Relaxed structures: I41/a HfGeO4(001) on P63mc CdS(11-20)

2 cells of HfGeO4(001) on 1 of CdS(11-20), with [1-10] along [0001]; the film is strained by +4.9% and −1.3% in the plane and −1.5% along its normal. The learned potential PET-MAD placed the film on the substrate, for up to three pairs of terminations. DFT then relaxed up to 6 Å on each side of the interface, with the rest of the substrate held and the rest of the film rigid, and the same atoms of each slab alone.

The interface (18 Cd, 14 Ge, 14 Hf, 56 O and 18 S atoms), relaxed in r2SCAN+rVV10:
120
Lattice="6.7608 0 0 0 7.1867 0 0 0 50.4" pbc="T T F"
S 0.743 2.268 7.334
S 4.123 4.918 7.338
Cd 3.047 2.802 7.953
Cd 6.428 4.382 7.953
Cd 6.753 1.165 9.456
Cd 3.371 6.02 9.459
S 4.187 1.238 9.556
S 0.806 5.948 9.556
S 0.809 2.373 11.577
Cd 3.357 2.417 11.649
S 4.19 4.813 11.579
Cd 6.738 4.767 11.649
Cd 0.003 1.198 13.675
S 4.223 1.198 13.675
S 0.842 5.989 13.675
Cd 3.383 5.989 13.675
S 0.842 2.396 15.749
Cd 3.383 2.396 15.749
Cd 0.003 4.791 15.749
S 4.223 4.791 15.749
Cd 0.003 1.198 17.824
S 4.223 1.198 17.824
S 0.842 5.989 17.824
Cd 3.383 5.989 17.824
S 0.839 2.405 19.891
Cd 3.374 2.406 19.87
S 4.209 4.792 19.911
Cd 6.746 4.79 19.873
S 4.251 1.131 21.89
S 0.843 6.02 21.921
Cd 0.006 1.206 21.969
Cd 3.357 5.955 22.015
Cd 3.35 2.474 23.749
Cd 6.631 4.662 23.766
S 0.887 2.421 23.974
S 4.188 4.78 24.059
O 2.849 1.834 25.905
O 6.249 5.559 25.867
O 2.453 5.943 25.944
O 5.769 2.2 25.954
Hf 0.897 2.076 26.732
Hf 4.297 5.604 26.741
Ge 0.968 5.699 26.806
Ge 4.303 2.019 26.863
O 1.2 4.023 27.497
O 0.663 0.126 27.573
O 4.575 0.377 27.581
O 4.034 3.685 27.557
O 2.365 1.859 28.479
O 6.303 2.253 28.509
O 5.729 5.436 28.476
O 2.911 5.821 28.514
Ge 2.629 0.253 29.243
Hf 6.007 0.248 29.339
Hf 2.626 3.845 29.339
Ge 6.004 3.852 29.257
O 4.1 0.619 30.174
O 4.53 3.479 30.171
O 0.724 4.217 30.162
O 1.156 7.075 30.17
O 6.226 1.669 31.067
O 2.402 2.422 31.061
O 2.845 5.259 31.071
O 5.783 6.009 31.056
Hf 4.317 2.046 31.89
Hf 0.937 5.64 31.89
Ge 0.936 2.047 31.984
Ge 4.316 5.64 31.984
O 3.98 0.024 32.773
O 1.264 0.474 32.774
O 0.599 3.618 32.773
O 4.645 4.067 32.774
O 5.672 1.821 33.621
O 2.952 2.27 33.619
O 2.292 5.414 33.621
O 6.333 5.864 33.619
Ge 6.006 0.249 34.41
Ge 2.626 3.842 34.41
Hf 2.626 0.25 34.504
Hf 6.007 3.843 34.504
O 0.701 0.639 35.342
O 1.171 3.454 35.343
O 4.081 4.232 35.342
O 4.551 7.048 35.343
O 2.861 1.661 36.199
O 5.772 2.433 36.2
O 6.241 5.254 36.199
O 2.392 6.027 36.2
Hf 0.937 2.046 37.04
Hf 4.317 5.64 37.04
Ge 4.316 2.047 37.134
Ge 0.936 5.64 37.134
O 0.599 0.024 37.923
O 4.645 0.474 37.923
O 3.98 3.618 37.923
O 1.264 4.067 37.923
O 2.296 1.842 38.799
O 6.331 2.252 38.799
O 5.676 5.436 38.799
O 2.951 5.845 38.799
Ge 2.624 0.25 39.571
Ge 6.004 3.843 39.571
Hf 6.005 0.249 39.666
Hf 2.624 3.843 39.666
O 4.108 0.631 40.456
O 4.519 3.466 40.457
O 0.728 4.224 40.456
O 1.139 7.059 40.457
O 6.214 1.743 41.451
O 2.415 2.354 41.452
O 2.834 5.336 41.451
O 5.796 5.947 41.452
Hf 4.314 2.047 42.149
Hf 0.934 5.641 42.149
Ge 0.934 2.047 42.428
Ge 4.314 5.641 42.428
O 4.172 0.129 43.074
O 1.079 0.374 43.075
O 0.792 3.722 43.074
O 4.46 3.968 43.075

The strained slab of I41/a HfGeO4(001) alone (14 Ge, 14 Hf and 56 O atoms), relaxed in r2SCAN+rVV10:
84
Lattice="6.7608 0 0 0 7.1867 0 0 0 30.24" pbc="T T F"
O 2.727 1.915 6.514
O 5.912 2.164 6.514
O 6.107 5.508 6.514
O 2.532 5.758 6.514
Ge 4.319 2.039 7.269
Ge 0.939 5.633 7.269
Hf 0.939 2.04 7.487
Hf 4.319 5.633 7.487
O 0.716 0.032 8.15
O 4.542 0.454 8.151
O 4.096 3.625 8.15
O 1.161 4.047 8.151
O 2.301 1.858 9.182
O 6.339 2.221 9.182
O 5.682 5.451 9.181
O 2.959 5.814 9.182
Ge 2.631 0.243 9.89
Ge 6.011 3.836 9.89
Hf 6.011 0.242 9.987
Hf 2.631 3.836 9.987
O 4.107 0.614 10.806
O 4.535 3.465 10.806
O 0.727 4.207 10.806
O 1.155 7.058 10.806
O 6.231 1.656 11.72
O 2.412 2.422 11.72
O 2.851 5.25 11.72
O 5.793 6.015 11.72
Hf 4.323 2.039 12.54
Hf 0.942 5.632 12.54
Ge 0.942 2.039 12.634
Ge 4.322 5.632 12.634
O 3.985 0.017 13.424
O 1.27 0.466 13.424
O 0.605 3.61 13.424
O 4.651 4.06 13.424
O 5.678 1.813 14.271
O 2.958 2.263 14.269
O 2.298 5.406 14.271
O 6.338 5.856 14.269
Ge 6.012 0.241 15.06
Ge 2.632 3.834 15.06
Hf 2.632 0.242 15.154
Hf 6.013 3.836 15.154
O 0.706 0.631 15.992
O 1.176 3.447 15.993
O 4.087 4.225 15.992
O 4.557 7.04 15.993
O 2.866 1.653 16.849
O 6.247 5.246 16.849
O 5.778 2.425 16.85
O 2.398 6.019 16.85
Hf 0.942 2.039 17.69
Hf 4.323 5.632 17.69
Ge 4.322 2.039 17.784
Ge 0.942 5.632 17.784
O 0.605 0.017 18.573
O 4.651 0.466 18.574
O 3.985 3.61 18.573
O 1.27 4.06 18.574
O 2.301 1.834 19.449
O 6.337 2.244 19.449
O 5.682 5.428 19.449
O 2.956 5.837 19.449
Ge 2.63 0.242 20.221
Ge 6.01 3.835 20.221
Hf 6.01 0.242 20.316
Hf 2.63 3.835 20.316
O 4.114 0.623 21.106
O 4.525 3.458 21.107
O 0.734 4.216 21.106
O 1.144 7.052 21.107
O 6.22 1.735 22.101
O 2.421 2.346 22.102
O 2.839 5.329 22.101
O 5.801 5.94 22.102
Hf 4.32 2.04 22.799
Hf 0.939 5.633 22.799
Ge 0.94 2.04 23.078
Ge 4.32 5.633 23.078
O 4.178 0.121 23.724
O 1.085 0.367 23.725
O 0.798 3.714 23.724
O 4.465 3.96 23.725
